Relaxed crystal structures

Gd3Al4SiO11N (F222), relaxed in r2SCAN:
{"group": "F222", "cell": {"a": 12.156, "b": 17.032, "c": 17.054}, "sites": [["Gd", "4a", 0, 0, 0], ["Gd", "4b", 0, 0, 0.5], ["Gd", "4c", 0.25, 0.25, 0.25], ["Gd", "4d", 0.25, 0.25, 0.75], ["Gd", "16k", 0.1246, -0.0614, -0.1851], ["Gd", "16k", 0.1266, -0.3119, 0.0626], ["Al", "8e", 0.2501, 0, 0], ["Al", "8j", 0, 0.25, 0.25], ["Al", "16k", 0.1271, 0.0621, -0.3142], ["Si", "16k", 0.1226, -0.1852, -0.0633], ["Al", "16k", -0.1194, -0.1241, -0.1247], ["Al", "16k", 0.3749, -0.125, -0.1249], ["O", "16k", -0.16, -0.0279, -0.0758], ["O", "16k", 0.4042, 0.1757, 0.2222], ["O", "16k", -0.0949, -0.2261, -0.1739], ["O", "16k", 0.3448, 0.0763, 0.0258], ["N", "16k", 0.0279, -0.1186, -0.0855], ["O", "16k", 0.2252, 0.1696, 0.128], ["O", "16k", -0.2716, -0.1343, -0.163], ["O", "16k", -0.4764, 0.0866, 0.1153], ["O", "16k", -0.0773, -0.0671, -0.2174], ["O", "16k", 0.3254, 0.0362, 0.181], ["O", "16k", -0.1755, -0.1838, -0.0276], ["O", "16k", 0.4203, 0.2207, 0.0675]]}

Ca2Gd4Al7Si3O23N (C2), relaxed in r2SCAN:
{"group": "I2", "cell": {"a": 12.072, "b": 12.011, "c": 12.01, "beta": 89.98}, "sites": [["Gd", "2a", 0, 0, 0], ["Gd", "2b", 0.5, 0.2544, 0], ["Gd", "4c", 0.1282, -0.1208, -0.2434], ["Gd", "4c", -0.2486, 0.1317, -0.3806], ["Gd", "4c", -0.3774, -0.1176, -0.2455], ["Ca", "2a", 0, 0.5077, 0], ["Ca", "2b", 0.5, 0.7557, 0], ["Ca", "4c", -0.2523, 0.1296, 0.1245], ["Si", "2a", 0, 0.2555, 0], ["Si", "2a", 0, 0.7608, 0], ["Si", "4c", -0.2505, 0.1322, -0.1253], ["Si", "4c", -0.1261, -0.1185, -0.2505], ["Al", "2b", 0.5, 0.004, 0], ["Al", "2b", 0.5, 0.507, 0], ["Al", "4c", -0.2488, 0.1296, 0.3715], ["Al", "4c", 0.377, -0.1182, -0.252], ["Al", "4c", -0.2507, -0.1207, 0.0055], ["Al", "4c", 0.0013, 0.1324, -0.2534], ["Al", "4c", -0.2495, 0.3791, 0.0053], ["Al", "4c", 0.0042, -0.3686, -0.247], ["N", "4c", -0.1008, -0.1523, 0.05], ["O", "4c", 0.0399, 0.1692, -0.099], ["O", "4c", 0.3982, 0.4094, -0.0467], ["O", "4c", -0.0419, -0.3984, 0.3966], ["O", "4c", -0.3956, -0.0866, -0.0524], ["O", "4c", -0.0528, 0.0977, -0.3965], ["O", "4c", 0.0988, 0.3395, 0.0448], ["O", "4c", 0.048, -0.3301, 0.098], ["O", "4c", -0.2043, 0.0352, -0.0426], ["O", "4c", -0.043, -0.0199, -0.2055], ["O", "4c", 0.2978, 0.2294, 0.0419], ["O", "4c", 0.0404, -0.2147, 0.2958], ["O", "4c", -0.2995, -0.2692, 0.032], ["O", "4c", 0.0283, 0.2794, -0.2944], ["O", "4c", 0.2044, -0.4733, -0.0307], ["O", "4c", -0.0267, 0.484, 0.2011], ["O", "4c", -0.2868, -0.0689, 0.1483], ["O", "4c", 0.1448, 0.0798, -0.2788], ["O", "4c", 0.2182, 0.3318, -0.1486], ["O", "4c", -0.1476, -0.3208, 0.2197], ["O", "4c", -0.2119, -0.1667, -0.1558], ["O", "4c", -0.1549, 0.1791, -0.2122], ["O", "4c", 0.2864, 0.4261, 0.1529], ["O", "4c", 0.1541, -0.4129, 0.2858]]}

Ca3Gd9Al13Si7O44N4 (C2), relaxed in r2SCAN:
{"group": "I2", "cell": {"a": 12.028, "b": 12.032, "c": 12.02, "beta": 90.35}, "sites": [["Gd", "2a", 0, 0, 0], ["Gd", "4c", 0.1232, -0.1253, -0.2483], ["Gd", "4c", -0.2536, 0.1234, 0.1225], ["Gd", "4c", -0.3728, -0.1264, -0.2463], ["Gd", "2b", 0.5, 0.7489, 0], ["Gd", "2a", 0, 0.5012, 0], ["Ca", "2b", 0.5, 0.2485, 0], ["Ca", "4c", -0.2502, 0.1254, -0.374], ["Si", "2a", 0, 0.2507, 0], ["Si", "2a", 0, 0.7486, 0], ["Si", "4c", -0.2471, 0.1223, -0.1242], ["Si", "4c", -0.1219, -0.1227, -0.2468], ["Si", "2b", 0.5, 0.4975, 0], ["Al", "2b", 0.5, 0.0021, 0], ["Al", "4c", -0.2514, 0.1253, 0.3789], ["Al", "4c", 0.3759, -0.128, -0.2526], ["Al", "4c", -0.2512, -0.1232, -0.0024], ["Al", "4c", -0.0008, 0.1194, -0.2493], ["Al", "4c", -0.252, 0.3752, -0.0024], ["Al", "4c", -0.0008, -0.3736, -0.2528], ["N", "4c", -0.2027, 0.0264, -0.0327], ["N", "4c", -0.0317, -0.0272, -0.2009], ["O", "4c", -0.0981, -0.1684, 0.0443], ["O", "4c", 0.0453, 0.1686, -0.0977], ["O", "4c", 0.4019, 0.4128, -0.0449], ["O", "4c", -0.0498, -0.4054, 0.3971], ["O", "4c", -0.4015, -0.095, -0.0533], ["O", "4c", -0.0442, 0.0838, -0.4039], ["O", "4c", 0.0963, 0.3369, 0.0474], ["O", "4c", 0.0445, -0.3372, 0.0974], ["O", "4c", 0.2941, 0.2259, 0.0425], ["O", "4c", 0.0408, -0.2248, 0.2946], ["O", "4c", -0.3004, -0.2724, 0.0282], ["O", "4c", 0.0283, 0.2695, -0.2976], ["O", "4c", 0.1986, -0.4798, -0.0281], ["O", "4c", -0.0278, 0.4761, 0.2002], ["O", "4c", -0.2829, -0.081, 0.1494], ["O", "4c", 0.1509, 0.0784, -0.281], ["O", "4c", 0.2198, 0.3258, -0.1435], ["O", "4c", -0.1448, -0.3256, 0.2154], ["O", "4c", -0.211, -0.1733, -0.1539], ["O", "4c", -0.1533, 0.1742, -0.2131], ["O", "4c", 0.2876, 0.4174, 0.1536], ["O", "4c", 0.1522, -0.4207, 0.2879]]}

Gd2AlO3N (I4mm), relaxed in r2SCAN:
{"group": "I4mm", "cell": {"a": 3.649, "c": 12.251}, "sites": [["Gd", "2a", 0, 0, 0.355], ["Gd", "2a", 0, 0, 0.6453], ["Al", "2a", 0, 0, 0.0061], ["N", "2a", 0, 0, 0.1689], ["O", "2a", 0, 0, 0.8309], ["O", "4b", 0, 0.5, -0.0073]]}
